Relaxed structures from a DFT study of Ru at the coincidence interface of Cu(111) with N-terminated WC-type TaN(0001)

They can include metastable forms and reference structures, such as a clean host or a free molecule. Learned potentials proposed many of the starting structures, and made any amorphous part.

A periodic cell (Cu83N36RuTa27), relaxed in r2SCAN with the first 30 atoms held:
147
Lattice="7.5849 4.3791 0 -7.5849 4.3791 0 0 0 23.9352" pbc="T T T"
Ta 0.839 1.458 19.832
Ta -1.682 2.921 19.832
Ta 3.375 2.921 19.832
Ta -4.218 4.385 19.832
Ta 0.839 4.386 19.832
Ta 5.896 4.386 19.832
Ta -1.69 5.837 19.832
Ta 3.367 5.837 19.832
Ta 0.846 7.3 19.832
N -3.373 2.922 20.979
N 1.684 2.921 20.979
N -0.844 7.301 20.979
N -0.844 1.462 21.097
N -5.901 4.381 21.088
N -0.844 4.381 21.088
N 4.212 4.381 21.088
N -3.372 5.841 21.097
N 1.684 5.841 21.097
Cu 0.449 0.778 22.65
Cu -0.899 2.923 22.65
Cu 4.158 2.923 22.65
Cu -4.611 5.063 22.65
Cu 0.446 5.063 22.65
Cu 5.502 5.063 22.65
Cu -2.079 5.157 22.65
Cu 2.977 5.157 22.65
Cu 1.63 7.302 22.65
Cu -3.373 2.922 22.855
Cu 1.684 2.921 22.855
Cu -0.844 7.301 22.855
Cu -2.103 2.171 0.839
Cu 0.399 2.197 0.839
Cu 2.954 2.169 0.839
Cu -5.902 4.381 0.773
Cu -3.356 4.398 0.839
Cu -0.844 4.38 0.773
Cu 1.699 4.398 0.839
Cu 4.213 4.382 0.773
Cu 6.755 4.396 0.839
Cu 0.427 6.549 0.839
Cu -2.131 6.577 0.84
Cu 2.927 6.575 0.841
Cu -0.844 1.463 2.898
Cu 1.683 1.457 2.883
Cu -4.641 3.659 2.878
Cu -2.102 3.653 2.881
Cu 0.419 3.658 2.882
Cu 2.958 3.654 2.877
Cu 5.474 3.656 2.883
Cu -3.372 5.842 2.908
Cu -0.847 5.833 2.878
Cu 1.684 5.842 2.908
Cu 4.209 5.837 2.882
Cu 0.427 8.031 2.88
Cu 0.425 0.735 4.942
Cu -3.372 2.93 4.943
Cu -0.837 2.927 4.942
Cu 1.697 2.929 4.943
Cu 5.481 5.116 4.943
Cu -0.837 7.298 4.944
Cu 4.222 2.929 4.953
Cu -4.635 5.118 4.955
Cu -2.103 5.112 4.954
Cu 0.424 5.112 4.953
Cu 2.957 5.117 4.952
Cu 1.688 7.308 4.952
Cu -2.107 2.204 6.996
Cu 0.435 2.198 6.996
Cu 2.964 2.2 7.02
Cu -5.897 4.389 7.001
Cu -3.373 4.393 7.02
Cu -0.838 4.384 7.001
Cu 1.694 4.393 7.017
Cu 4.222 4.388 7.002
Cu 6.744 4.378 6.996
Cu -2.103 6.567 7.02
Cu 0.432 6.569 7.017
Cu 2.948 6.576 7.017
Ru -0.841 1.465 9.118
Cu 1.718 1.451 9.071
Cu 5.451 3.638 9.071
Cu -4.652 3.654 9.068
Cu -2.105 3.691 9.07
Cu 0.419 3.677 9.062
Cu 2.96 3.673 9.069
Cu -3.368 5.845 9.124
Cu -0.828 5.83 9.068
Cu 1.688 5.846 9.121
Cu 4.2 5.829 9.062
Cu 0.447 8.029 9.062
Cu -3.36 2.915 10.988
Cu 1.672 2.923 10.989
Cu -0.837 7.32 10.988
Cu 0.471 0.767 11.222
Cu 4.142 2.913 11.193
Cu -0.891 2.95 11.222
Cu -4.586 5.058 11.193
Cu 0.451 5.088 11.192
Cu 5.483 5.059 11.223
Cu -2.077 5.185 11.193
Cu 2.963 5.151 11.193
Cu 1.651 7.295 11.194
N -5.902 4.388 12.75
N -0.845 4.379 12.75
N -0.844 1.464 12.769
N 4.218 4.384 12.75
N -3.372 5.843 12.76
N 1.685 5.843 12.76
N -3.369 2.929 12.867
N 1.688 2.919 12.868
N -0.85 7.301 12.867
Ta 0.841 1.459 14.016
Ta -1.682 2.923 14.015
Ta 3.376 2.924 14.016
Ta -4.217 4.386 14.017
Ta 0.841 4.386 14.015
Ta 5.897 4.385 14.016
Ta -1.688 5.837 14.017
Ta 3.368 5.838 14.015
Ta 0.846 7.302 14.015
N -0.843 1.462 15.509
N -3.373 2.922 15.51
N 1.686 2.923 15.51
N -5.9 4.381 15.503
N -0.843 4.382 15.503
N 4.213 4.382 15.503
N -3.372 5.842 15.504
N 1.685 5.842 15.504
N -0.842 7.3 15.51
Ta 0.842 1.463 16.924
Ta -1.687 2.922 16.924
Ta 3.37 2.922 16.924
Ta -4.215 4.382 16.924
Ta 0.842 4.381 16.924
Ta 5.899 4.381 16.924
Ta -1.686 5.841 16.924
Ta 3.37 5.841 16.924
Ta 0.842 7.301 16.924
N -0.844 1.462 18.344
N -3.372 2.922 18.338
N 1.685 2.922 18.338
N -5.901 4.382 18.343
N -0.844 4.381 18.343
N 4.213 4.381 18.343
N -3.372 5.841 18.344
N 1.685 5.841 18.344
N -0.844 7.301 18.338

A periodic cell (Cu83N36RuTa27), relaxed in r2SCAN with the first 30 atoms held:
147
Lattice="7.5849 4.3791 0 -7.5849 4.3791 0 0 0 23.9352" pbc="T T T"
Ta 0.839 1.458 19.832
Ta -1.682 2.921 19.832
Ta 3.375 2.921 19.832
Ta -4.218 4.385 19.832
Ta 0.839 4.386 19.832
Ta 5.896 4.386 19.832
Ta -1.69 5.837 19.832
Ta 3.367 5.837 19.832
Ta 0.846 7.3 19.832
N -3.373 2.922 20.979
N 1.684 2.921 20.979
N -0.844 7.301 20.979
N -0.844 1.462 21.097
N -5.901 4.381 21.088
N -0.844 4.381 21.088
N 4.212 4.381 21.088
N -3.372 5.841 21.097
N 1.684 5.841 21.097
Cu 0.449 0.778 22.65
Cu -0.899 2.923 22.65
Cu 4.158 2.923 22.65
Cu -4.611 5.063 22.65
Cu 0.446 5.063 22.65
Cu 5.502 5.063 22.65
Cu -2.079 5.157 22.65
Cu 2.977 5.157 22.65
Cu 1.63 7.302 22.65
Cu -3.373 2.922 22.855
Cu 1.684 2.921 22.855
Cu -0.844 7.301 22.855
Cu -2.098 2.168 0.837
Cu 0.401 2.195 0.839
Cu 2.957 2.169 0.838
Cu -5.897 4.38 0.772
Cu -3.355 4.395 0.838
Cu -0.842 4.38 0.772
Cu 1.703 4.396 0.838
Cu 4.215 4.379 0.772
Cu 6.759 4.396 0.838
Cu 0.428 6.548 0.838
Cu -2.126 6.574 0.839
Cu 2.929 6.574 0.839
Cu -0.838 1.459 2.903
Cu 1.687 1.453 2.881
Cu -2.095 3.649 2.878
Cu 2.961 3.65 2.88
Cu -4.633 3.654 2.88
Cu 0.424 3.655 2.879
Cu 5.48 3.654 2.88
Cu -3.367 5.839 2.898
Cu -0.841 5.831 2.881
Cu 1.69 5.839 2.901
Cu 4.216 5.831 2.878
Cu 0.434 8.029 2.877
Cu 0.435 0.729 4.948
Cu -3.359 2.918 4.941
Cu -0.83 2.92 4.946
Cu 1.696 2.92 4.944
Cu 4.226 2.92 4.942
Cu -4.623 5.109 4.944
Cu -2.096 5.108 4.942
Cu 0.433 5.11 4.947
Cu 2.959 5.11 4.947
Cu 5.489 5.11 4.948
Cu -0.828 7.3 4.94
Cu 1.699 7.301 4.947
Cu -2.089 2.191 7.01
Cu 0.434 2.185 7.018
Cu 2.97 2.189 7.005
Cu -5.879 4.38 6.996
Cu -3.357 4.383 7.008
Cu -0.829 4.382 6.991
Cu 1.697 4.383 7.011
Cu 4.228 4.375 6.989
Cu 6.759 4.385 7.009
Cu -2.09 6.564 6.999
Cu 0.446 6.571 7.011
Cu 2.964 6.567 7.017
Cu 5.488 3.648 9.043
Cu 2.968 3.66 9.05
Cu 1.717 1.436 9.065
Cu -0.839 1.462 9.107
Cu -4.631 3.65 9.069
Cu 0.416 3.644 9.061
Cu -2.081 3.666 9.053
Cu -3.342 5.847 9.097
Cu -0.805 5.829 9.051
Cu 1.705 5.827 9.111
Cu 4.24 5.815 9.055
Cu 0.453 8.048 9.061
Cu -3.358 2.901 10.991
Cu 1.704 2.896 10.986
Cu -0.835 7.298 10.982
Cu 4.207 2.952 11.142
Cu 0.398 0.766 11.164
Cu -0.886 2.908 11.177
Cu 0.473 5.034 11.187
Cu -2.018 5.135 11.153
Cu 2.983 5.135 11.177
Cu 5.5 5.079 11.176
Cu 1.626 7.234 11.169
Ru -4.6 5.043 11.299
N -0.831 1.453 12.748
N -0.851 4.385 12.741
N 4.218 4.367 12.74
N 1.684 5.85 12.749
N -5.874 4.388 12.766
N -3.401 5.813 12.773
N -3.36 2.902 12.874
N 1.681 2.93 12.863
N -0.841 7.294 12.861
Ta 0.837 1.463 14.022
Ta -1.676 2.927 14.007
Ta 3.371 2.926 14.02
Ta -4.211 4.37 14.039
Ta 0.834 4.394 14.013
Ta 5.894 4.386 14.009
Ta -1.685 5.839 14.017
Ta 3.36 5.834 14.006
Ta 0.838 7.297 14.02
N -0.846 1.462 15.499
N -3.373 2.923 15.511
N 1.683 2.924 15.506
N -5.905 4.384 15.51
N -0.848 4.383 15.5
N 4.213 4.383 15.497
N -3.374 5.844 15.51
N 1.683 5.845 15.502
N -0.845 7.3 15.506
Ta 0.841 1.463 16.924
Ta -1.687 2.921 16.922
Ta 3.368 2.922 16.924
Ta -4.216 4.382 16.932
Ta 0.84 4.382 16.922
Ta 5.898 4.381 16.921
Ta -1.688 5.841 16.924
Ta 3.37 5.841 16.922
Ta 0.841 7.301 16.924
N -0.845 1.462 18.342
N -3.372 2.92 18.338
N 1.684 2.922 18.337
N -5.902 4.381 18.345
N -0.845 4.382 18.341
N 4.213 4.381 18.341
N -3.372 5.842 18.345
N 1.684 5.841 18.343
N -0.845 7.301 18.337

A periodic cell (Cu83N36RuTa27), relaxed in r2SCAN with the first 30 atoms held:
147
Lattice="7.5849 4.3791 0 -7.5849 4.3791 0 0 0 23.9352" pbc="T T T"
Ta 0.839 1.458 19.832
Ta -1.682 2.921 19.832
Ta 3.375 2.921 19.832
Ta -4.218 4.385 19.832
Ta 0.839 4.386 19.832
Ta 5.896 4.386 19.832
Ta -1.69 5.837 19.832
Ta 3.367 5.837 19.832
Ta 0.846 7.3 19.832
N -3.373 2.922 20.979
N 1.684 2.921 20.979
N -0.844 7.301 20.979
N -0.844 1.462 21.097
N -5.901 4.381 21.088
N -0.844 4.381 21.088
N 4.212 4.381 21.088
N -3.372 5.841 21.097
N 1.684 5.841 21.097
Cu 0.449 0.778 22.65
Cu -0.899 2.923 22.65
Cu 4.158 2.923 22.65
Cu -4.611 5.063 22.65
Cu 0.446 5.063 22.65
Cu 5.502 5.063 22.65
Cu -2.079 5.157 22.65
Cu 2.977 5.157 22.65
Cu 1.63 7.302 22.65
Cu -3.373 2.922 22.855
Cu 1.684 2.921 22.855
Cu -0.844 7.301 22.855
Cu -2.1 2.171 0.836
Cu 0.398 2.196 0.838
Cu 2.953 2.171 0.837
Cu -5.899 4.381 0.772
Cu -3.358 4.397 0.839
Cu -0.845 4.382 0.772
Cu 1.701 4.398 0.837
Cu 4.214 4.381 0.773
Cu 6.755 4.397 0.839
Cu 0.427 6.548 0.837
Cu -2.13 6.578 0.839
Cu 2.927 6.578 0.84
Cu -0.844 1.461 2.9
Cu 1.682 1.455 2.879
Cu -4.638 3.659 2.887
Cu -2.101 3.654 2.877
Cu 0.419 3.658 2.875
Cu 2.958 3.655 2.877
Cu 5.474 3.658 2.887
Cu -3.376 5.845 2.896
Cu -0.847 5.837 2.877
Cu 1.687 5.844 2.9
Cu 4.215 5.839 2.877
Cu 0.429 8.028 2.876
Cu 0.427 0.727 4.94
Cu -3.361 2.929 4.949
Cu -0.837 2.926 4.938
Cu 1.693 2.926 4.934
Cu -2.111 5.122 4.935
Cu 0.427 5.12 4.937
Cu 2.961 5.12 4.941
Cu -0.837 7.302 4.948
Cu 4.215 2.93 4.952
Cu -4.633 5.122 4.952
Cu 5.486 5.12 4.952
Cu 1.693 7.303 4.952
Cu -2.087 2.201 7.02
Cu 0.431 2.173 6.985
Cu 2.959 2.201 7.027
Cu -5.891 4.38 6.998
Cu -3.375 4.398 7.014
Cu -0.859 4.404 6.957
Cu 1.706 4.398 6.987
Cu 4.228 4.392 6.998
Cu 6.748 4.387 7.015
Cu -2.113 6.578 7.013
Cu 0.437 6.573 7.018
Cu 2.962 6.574 7.016
Ru 0.401 3.656 9.03
Cu -0.846 1.441 9.135
Cu 1.709 1.437 9.072
Cu -4.648 3.655 9.064
Cu -2.118 3.68 9.066
Cu 2.981 3.681 9.074
Cu 5.464 3.652 9.064
Cu -3.367 5.847 9.133
Cu 4.239 5.833 9.064
Cu -0.84 5.854 9.059
Cu 1.71 5.864 9.131
Cu 0.436 8.047 9.065
Cu -3.366 2.92 10.99
Cu 1.679 2.929 11.017
Cu -0.835 7.3 10.99
Cu 0.459 0.771 11.195
Cu -0.886 2.897 11.209
Cu 4.172 2.905 11.201
Cu 5.507 5.048 11.198
Cu -4.591 5.065 11.197
Cu -2.058 5.145 11.192
Cu 0.488 5.072 11.209
Cu 2.996 5.157 11.191
Cu 1.649 7.309 11.197
N -0.847 1.461 12.76
N -5.901 4.385 12.751
N -0.843 4.386 12.758
N 4.213 4.384 12.752
N -3.373 5.84 12.758
N 1.68 5.845 12.762
N -3.378 2.923 12.866
N 1.696 2.922 12.88
N -0.843 7.3 12.867
Ta 0.838 1.456 14.018
Ta -1.681 2.921 14.013
Ta 3.38 2.922 14.019
Ta -4.216 4.385 14.014
Ta 0.84 4.384 14.019
Ta 5.898 4.383 14.016
Ta -1.689 5.837 14.013
Ta 3.369 5.835 14.016
Ta 0.847 7.302 14.018
N -0.843 1.461 15.505
N -3.371 2.921 15.509
N 1.687 2.92 15.513
N -5.9 4.381 15.504
N -0.843 4.38 15.505
N 4.214 4.381 15.505
N -3.371 5.84 15.505
N 1.685 5.841 15.504
N -0.843 7.3 15.51
Ta 0.842 1.462 16.925
Ta -1.686 2.921 16.924
Ta 3.37 2.921 16.925
Ta -4.214 4.38 16.924
Ta 0.842 4.38 16.925
Ta 5.899 4.381 16.924
Ta -1.686 5.84 16.924
Ta 3.371 5.841 16.924
Ta 0.842 7.3 16.924
N -0.844 1.462 18.344
N -3.372 2.921 18.337
N 1.685 2.921 18.338
N -5.9 4.381 18.343
N -0.844 4.381 18.343
N 4.213 4.381 18.343
N -3.372 5.84 18.344
N 1.685 5.841 18.344
N -0.844 7.3 18.338

A periodic cell (Cu83N36RuTa27, net moment 0.7 μB), relaxed in r2SCAN with the first 30 atoms held:
147
Lattice="7.5849 4.3791 0 -7.5849 4.3791 0 0 0 23.9352" pbc="T T T"
Ta 0.839 1.458 19.832
Ta -1.682 2.921 19.832
Ta 3.375 2.921 19.832
Ta -4.218 4.385 19.832
Ta 0.839 4.386 19.832
Ta 5.896 4.386 19.832
Ta -1.69 5.837 19.832
Ta 3.367 5.837 19.832
Ta 0.846 7.3 19.832
N -3.373 2.922 20.979
N 1.684 2.921 20.979
N -0.844 7.301 20.979
N -0.844 1.462 21.097
N -5.901 4.381 21.088
N -0.844 4.381 21.088
N 4.212 4.381 21.088
N -3.372 5.841 21.097
N 1.684 5.841 21.097
Cu 0.449 0.778 22.65
Cu -0.899 2.923 22.65
Cu 4.158 2.923 22.65
Cu -4.611 5.063 22.65
Cu 0.446 5.063 22.65
Cu 5.502 5.063 22.65
Cu -2.079 5.157 22.65
Cu 2.977 5.157 22.65
Cu 1.63 7.302 22.65
Cu -3.373 2.922 22.855
Cu 1.684 2.921 22.855
Cu -0.844 7.301 22.855
Cu -2.103 2.17 0.839
Cu 0.398 2.197 0.837
Cu 2.955 2.171 0.835
Cu -5.901 4.381 0.772
Cu -3.356 4.397 0.838
Cu -0.845 4.382 0.772
Cu 1.699 4.398 0.835
Cu 4.213 4.381 0.772
Cu 6.755 4.398 0.838
Cu -2.13 6.576 0.838
Cu 0.427 6.55 0.837
Cu 2.927 6.578 0.839
Cu -0.843 1.466 2.898
Cu 1.682 1.456 2.875
Cu -4.639 3.659 2.881
Cu -2.101 3.654 2.88
Cu 0.417 3.659 2.875
Cu 2.956 3.654 2.874
Cu 5.475 3.658 2.881
Cu -3.374 5.844 2.899
Cu -0.846 5.838 2.881
Cu 1.685 5.842 2.898
Cu 4.209 5.837 2.881
Cu 0.427 8.032 2.88
Cu 0.427 0.737 4.942
Cu -3.367 2.925 4.947
Cu -0.837 2.928 4.945
Cu 1.689 2.926 4.935
Cu 4.215 2.929 4.942
Cu -4.634 5.116 4.946
Cu -2.11 5.118 4.942
Cu 0.424 5.114 4.942
Cu 2.953 5.114 4.945
Cu 5.486 5.12 4.942
Cu -0.839 7.305 4.95
Cu 1.69 7.3 4.942
Cu -2.09 2.204 7.015
Cu 0.425 2.195 7.005
Cu 2.96 2.198 7.004
Cu -5.894 4.37 6.982
Cu -3.375 4.393 7.014
Cu -0.853 4.398 6.982
Cu 1.689 4.391 7.003
Cu 4.236 4.397 6.982
Cu 6.756 4.396 7.012
Cu -2.113 6.579 7.013
Cu 0.432 6.566 7.012
Cu 2.955 6.566 7.015
Cu 1.7 1.422 9.016
Cu 0.384 3.674 9.016
Cu 2.99 3.687 9.014
Cu -0.825 1.481 9.127
Cu -4.65 3.639 9.065
Cu -2.107 3.686 9.064
Cu 5.485 3.67 9.056
Cu -0.847 5.843 9.057
Cu 1.697 5.832 9.127
Cu 4.247 5.838 9.064
Cu -3.381 5.851 9.127
Cu 0.436 8.03 9.056
Cu -3.366 2.928 10.995
Ru 1.691 2.929 10.995
Cu -0.838 7.307 10.992
Cu 0.437 0.729 11.161
Cu -0.907 2.935 11.194
Cu 4.222 2.939 11.161
Cu -4.6 5.053 11.193
Cu 0.416 5.115 11.162
Cu 5.524 5.084 11.19
Cu -2.093 5.167 11.19
Cu 2.998 5.174 11.194
Cu 1.642 7.288 11.191
N -0.862 1.468 12.767
N -5.886 4.365 12.759
N -0.867 4.381 12.759
N 4.223 4.406 12.759
N -3.366 5.825 12.766
N 1.696 5.857 12.766
N -3.372 2.923 12.875
N 1.684 2.923 12.868
N -0.844 7.302 12.873
Ta 0.832 1.442 14.014
Ta -1.678 2.923 14.014
Ta 3.394 2.924 14.013
Ta -4.219 4.389 14.015
Ta 0.829 4.401 14.014
Ta 5.901 4.379 14.02
Ta -1.685 5.845 14.02
Ta 3.366 5.835 14.015
Ta 0.839 7.302 14.02
N -0.841 1.462 15.504
N -3.372 2.922 15.51
N 1.685 2.922 15.5
N -5.901 4.383 15.503
N -0.842 4.382 15.503
N 4.212 4.38 15.503
N -3.373 5.845 15.504
N 1.682 5.84 15.504
N -0.844 7.302 15.518
Ta 0.843 1.464 16.922
Ta -1.687 2.922 16.924
Ta 3.368 2.922 16.922
Ta -4.215 4.382 16.924
Ta 0.843 4.38 16.922
Ta 5.899 4.382 16.925
Ta -1.687 5.842 16.925
Ta 3.37 5.841 16.924
Ta 0.841 7.301 16.926
N -0.843 1.463 18.343
N -3.372 2.922 18.337
N 1.684 2.922 18.337
N -5.9 4.382 18.342
N -0.843 4.381 18.342
N 4.212 4.381 18.342
N -3.373 5.842 18.343
N 1.684 5.84 18.343
N -0.844 7.301 18.337

A slab (Cu83N36RuTa27), relaxed in r2SCAN with the first 30 atoms held:
147
Lattice="7.5849 4.3791 0 -7.5849 4.3791 0 0 0 35.15" pbc="T T F"
Ta 0.838 1.462 13.418
Ta -1.683 2.925 13.418
Ta 3.374 2.925 13.418
Ta -4.218 4.389 13.418
Ta 0.839 4.39 13.418
Ta 5.895 4.39 13.418
Ta -1.69 5.841 13.418
Ta 3.366 5.841 13.418
Ta 0.846 7.304 13.418
N -3.373 2.926 14.565
N 1.684 2.925 14.565
N -0.845 7.305 14.565
N -0.845 1.466 14.683
N -5.901 4.385 14.675
N -0.845 4.385 14.675
N 4.212 4.385 14.675
N -3.373 5.845 14.683
N 1.684 5.845 14.683
Cu 0.448 0.782 16.236
Cu -0.899 2.927 16.236
Cu 4.157 2.927 16.236
Cu -4.612 5.067 16.236
Cu 0.445 5.067 16.236
Cu 5.502 5.067 16.236
Cu -2.08 5.161 16.236
Cu 2.977 5.161 16.236
Cu 1.629 7.306 16.236
Cu -3.373 2.926 16.441
Cu 1.684 2.925 16.441
Cu -0.845 7.305 16.441
N -0.844 1.464 6.496
N -3.372 2.924 6.496
N 1.685 2.924 6.496
N -5.9 4.384 6.496
N -0.844 4.384 6.496
N 4.213 4.384 6.496
N -3.372 5.843 6.495
N 1.685 5.843 6.496
N -0.844 7.303 6.496
Ta 0.84 1.467 7.539
Ta -1.688 2.927 7.539
Ta 3.369 2.927 7.539
Ta -4.216 4.387 7.539
Ta 0.84 4.387 7.539
Ta 5.897 4.386 7.539
Ta -1.688 5.846 7.539
Ta 3.369 5.846 7.539
Ta 0.84 7.306 7.539
N -0.845 1.466 9.103
N -3.373 2.926 9.104
N 1.683 2.926 9.104
N -5.902 4.386 9.103
N -0.845 4.386 9.103
N 4.212 4.386 9.103
N -3.373 5.846 9.103
N 1.683 5.846 9.103
N -0.845 7.305 9.104
Ta 0.841 1.466 10.509
Ta -1.688 2.926 10.509
Ta 3.369 2.926 10.509
Ta -4.216 4.385 10.509
Ta 0.841 4.385 10.509
Ta 5.897 4.385 10.509
Ta -1.687 5.845 10.509
Ta 3.369 5.845 10.509
Ta 0.841 7.305 10.509
N -0.845 1.466 11.931
N -3.373 2.926 11.925
N 1.684 2.926 11.925
N -5.902 4.385 11.93
N -0.845 4.386 11.931
N 4.212 4.385 11.93
N -3.373 5.845 11.932
N 1.684 5.845 11.931
N -0.845 7.305 11.925
Cu -5.9 4.383 18.299
Cu -0.846 4.384 18.297
Cu 4.213 4.383 18.299
Cu -2.102 2.174 18.365
Cu 0.398 2.198 18.364
Cu 2.953 2.175 18.365
Cu -3.358 4.399 18.367
Cu 1.699 4.4 18.365
Cu 6.754 4.4 18.367
Cu -2.129 6.579 18.366
Cu 0.426 6.552 18.365
Cu 2.927 6.578 18.366
Cu -0.843 1.464 20.436
Cu 1.682 1.456 20.41
Cu -4.64 3.658 20.416
Cu -2.1 3.655 20.412
Cu 0.417 3.659 20.409
Cu 2.957 3.655 20.411
Cu 5.473 3.658 20.416
Cu -3.375 5.844 20.435
Cu -0.847 5.835 20.411
Cu 1.685 5.843 20.435
Cu 4.213 5.836 20.413
Cu 0.428 8.031 20.411
Cu 0.428 0.73 22.485
Cu -3.363 2.927 22.476
Cu -0.838 2.927 22.485
Cu 1.69 2.925 22.471
Cu 4.215 2.93 22.489
Cu -4.636 5.115 22.489
Cu -2.105 5.116 22.485
Cu 0.424 5.113 22.484
Cu 2.958 5.115 22.484
Cu 5.485 5.115 22.489
Cu -0.838 7.3 22.476
Cu 1.692 7.301 22.489
Cu 0.43 2.187 24.541
Cu -3.368 4.388 24.549
Cu -0.843 4.39 24.544
Cu 1.701 4.388 24.54
Cu 6.751 4.378 24.549
Cu -2.105 6.578 24.549
Cu 2.964 6.577 24.549
Cu -2.099 2.197 24.553
Cu 2.954 2.196 24.551
Cu -5.893 4.378 24.551
Cu 4.226 4.389 24.552
Cu 0.428 6.572 24.551
Cu -0.851 1.439 26.615
Cu 1.706 1.438 26.614
Cu -4.628 3.652 26.61
Cu -2.13 3.653 26.616
Cu 2.983 3.654 26.615
Cu 5.484 3.654 26.61
Cu -3.369 5.846 26.611
Cu 4.223 5.845 26.614
Cu -0.852 5.868 26.615
Cu 1.706 5.867 26.614
Cu 0.428 8.028 26.612
Ru 0.427 3.652 26.66
Cu 0.426 0.727 28.655
Cu -3.378 2.912 28.665
Cu -0.866 2.907 28.694
Cu 1.717 2.906 28.693
Cu 4.231 2.913 28.663
Cu -4.616 5.106 28.662
Cu -2.107 5.115 28.655
Cu 0.425 5.144 28.692
Cu 2.959 5.115 28.657
Cu 5.468 5.106 28.665
Cu -0.836 7.317 28.662
Cu 1.688 7.318 28.663

A slab (Cu83N36RuTa27, net moment 1.1 μB), relaxed in r2SCAN with the first 30 atoms held:
147
Lattice="7.5849 4.3791 0 -7.5849 4.3791 0 0 0 35.15" pbc="T T F"
Ta 0.838 1.462 13.418
Ta -1.683 2.925 13.418
Ta 3.374 2.925 13.418
Ta -4.218 4.389 13.418
Ta 0.839 4.39 13.418
Ta 5.895 4.39 13.418
Ta -1.69 5.841 13.418
Ta 3.366 5.841 13.418
Ta 0.846 7.304 13.418
N -3.373 2.926 14.565
N 1.684 2.925 14.565
N -0.845 7.305 14.565
N -0.845 1.466 14.683
N -5.901 4.385 14.675
N -0.845 4.385 14.675
N 4.212 4.385 14.675
N -3.373 5.845 14.683
N 1.684 5.845 14.683
Cu 0.448 0.782 16.236
Cu -0.899 2.927 16.236
Cu 4.157 2.927 16.236
Cu -4.612 5.067 16.236
Cu 0.445 5.067 16.236
Cu 5.502 5.067 16.236
Cu -2.08 5.161 16.236
Cu 2.977 5.161 16.236
Cu 1.629 7.306 16.236
Cu -3.373 2.926 16.441
Cu 1.684 2.925 16.441
Cu -0.845 7.305 16.441
N -0.844 1.464 6.495
N -3.372 2.924 6.496
N 1.684 2.924 6.496
N -5.9 4.383 6.495
N -0.844 4.383 6.495
N 4.213 4.383 6.495
N -3.372 5.843 6.495
N 1.684 5.843 6.495
N -0.844 7.303 6.496
Ta 0.84 1.467 7.539
Ta -1.688 2.926 7.539
Ta 3.368 2.927 7.539
Ta -4.217 4.386 7.539
Ta 0.84 4.386 7.539
Ta 5.896 4.386 7.539
Ta -1.688 5.846 7.539
Ta 3.368 5.846 7.539
Ta 0.84 7.306 7.539
N -0.845 1.466 9.103
N -3.373 2.926 9.104
N 1.683 2.926 9.104
N -5.902 4.386 9.103
N -0.845 4.386 9.103
N 4.211 4.386 9.103
N -3.373 5.845 9.103
N 1.683 5.845 9.103
N -0.845 7.305 9.104
Ta 0.841 1.466 10.509
Ta -1.688 2.926 10.509
Ta 3.369 2.925 10.509
Ta -4.216 4.385 10.509
Ta 0.841 4.385 10.509
Ta 5.897 4.385 10.509
Ta -1.687 5.845 10.509
Ta 3.369 5.845 10.509
Ta 0.84 7.305 10.509
N -0.845 1.466 11.931
N -3.373 2.926 11.925
N 1.684 2.926 11.925
N -5.901 4.385 11.931
N -0.845 4.386 11.931
N 4.212 4.385 11.93
N -3.373 5.845 11.931
N 1.683 5.845 11.931
N -0.845 7.305 11.925
Cu -5.904 4.384 18.297
Cu -0.847 4.383 18.299
Cu 4.209 4.384 18.299
Cu -2.104 2.174 18.366
Cu 0.396 2.199 18.365
Cu 2.952 2.173 18.365
Cu -3.361 4.4 18.365
Cu 1.697 4.4 18.366
Cu 6.753 4.399 18.366
Cu -2.132 6.579 18.365
Cu 0.422 6.553 18.366
Cu 2.924 6.578 18.365
Cu -0.849 1.465 20.436
Cu 1.677 1.457 20.411
Cu -4.645 3.658 20.411
Cu -2.106 3.656 20.411
Cu 0.412 3.66 20.413
Cu 2.952 3.654 20.411
Cu 5.469 3.659 20.414
Cu -3.375 5.845 20.434
Cu -0.85 5.836 20.414
Cu 1.68 5.844 20.436
Cu 4.206 5.835 20.413
Cu 0.424 8.034 20.412
Cu 0.417 0.736 22.486
Cu -3.375 2.923 22.473
Cu -0.849 2.929 22.486
Cu 1.68 2.925 22.473
Cu 4.212 2.928 22.486
Cu -4.64 5.114 22.479
Cu -2.108 5.115 22.486
Cu 0.416 5.114 22.491
Cu 2.947 5.11 22.486
Cu 5.473 5.114 22.492
Cu -0.843 7.305 22.475
Cu 1.683 7.304 22.485
Cu 0.415 2.2 24.548
Cu 2.947 2.199 24.537
Cu -5.903 4.385 24.539
Cu -3.371 4.384 24.538
Cu -2.103 6.579 24.548
Cu 2.949 6.57 24.548
Cu -2.113 2.198 24.556
Cu -0.848 4.389 24.558
Cu 1.684 4.381 24.556
Cu 4.213 4.382 24.558
Cu 6.744 4.386 24.555
Cu 0.422 6.578 24.555
Cu -0.85 1.469 26.616
Cu 1.673 1.47 26.589
Cu -4.639 3.645 26.589
Cu 2.945 3.648 26.619
Cu -2.117 3.658 26.62
Cu 0.413 3.656 26.616
Cu 5.478 3.655 26.617
Cu -3.368 5.849 26.588
Cu -0.844 5.848 26.617
Cu 1.683 5.84 26.616
Cu 4.208 5.84 26.616
Cu 0.423 8.037 26.62
Ru -4.642 5.113 28.646
Cu 0.395 0.74 28.681
Cu -3.372 2.904 28.68
Cu -0.854 2.927 28.664
Cu 1.664 2.938 28.68
Cu 4.222 2.938 28.681
Cu -2.094 5.119 28.68
Cu 0.415 5.113 28.657
Cu 2.944 5.107 28.664
Cu 5.472 5.113 28.657
Cu -0.843 7.306 28.665
Cu 1.674 7.283 28.681
